Crystal record: V11Ni (Immm)

V11Ni was built from V11Co (Immm; itself a constructed crystal) by replacing Co by Ni.

Method
r2SCAN: meta-GGA DFT (our DFT code), gave the structure
HSE06: hybrid DFT (our DFT code), at the r2SCAN geometry
PBEsol: plane-wave DFT (our DFT code), relaxed for itself
PET-OMat-S: machine-learned potential, relaxed for itself

Computing times, on virtual CPUs of a shared AMD EPYC server
Method | k-points | One run
r2SCAN (our DFT code) | 8×8×8 | 2.2 min on 1 CPU
r2SCAN (VASP) | 8×8×8 | not given
PBEsol (our DFT code) | 8×8×8 | 88 s on 1 CPU
r2SCAN+rVV10 (our DFT code) | 8×8×8 | 94 s on 1 CPU
HSE06 (our DFT code) | 8×8×8 | 73 s on 16 CPUs
PET-OMat-S | n/a | under 1 s on 1 CPU
One run is the wall time to compute the 12-atom cell from scratch, at fixed geometry with those k-points, plus any analysis of its bands, orbitals and charges, which differs between methods.

The properties listed below are for a state with no moment on Ni. HSE06 tends to make a metal's bands too wide and its moments too large, so a GGA is often nearer to measurement. The density of states is a broadened average over interpolated bands, and can be 20% or more from the value at the Fermi level itself. A review of the runs doubts the density of states, as the average over energy may be far from the value at the Fermi level itself, and can even change the other way.

Structure
The crystal is orthorhombic (Immm). Its primitive cell in extended XYZ format, in Å:
12
Lattice="0 -4.2832 0 0 0 5.9222 -6.126 2.1416 -2.9611" pbc="T T T"
V 0 0 0
V 0 -2.142 4.446
V 0 -2.142 1.476
V -2.03 -2.142 2.961
V -4.096 0 0
V -4.109 0 2.961
V -2.017 -2.142 0
V -4.066 -2.142 -1.498
V -2.06 0 4.459
V -4.066 -2.142 1.498
V -2.06 0 1.463
Ni 0 0 2.961

Stability
At 0 K, PBEsol finds no imaginary vibration at the zone centre.

Properties
Property | Method and value
Formation energy (eV/atom) | r2SCAN gives −0.053, PBEsol gives −0.056, PET-OMat-S gives −0.048
Volume per atom (Å³) | r2SCAN gives 12.95, PBEsol gives 12.67, PET-OMat-S gives 13.19
Bulk modulus (GPa) | PBEsol gives 201, PET-OMat-S gives 177
Density of states within 0.4 eV of E_F (states/eV per atom) | r2SCAN gives 1.18, HSE06 gives 0.85, PBEsol gives 1.23
Shear modulus (GPa) | PBEsol gives 48, PET-OMat-S gives 33
Debye temperature from elasticity (K) | PBEsol gives 383, PET-OMat-S gives 322
Highest phonon at Γ (cm⁻¹) | PBEsol gives 307, PET-OMat-S gives 281

It has no band gap in r2SCAN, and the states at the Fermi level are mainly V d. It has none in HSE06 either.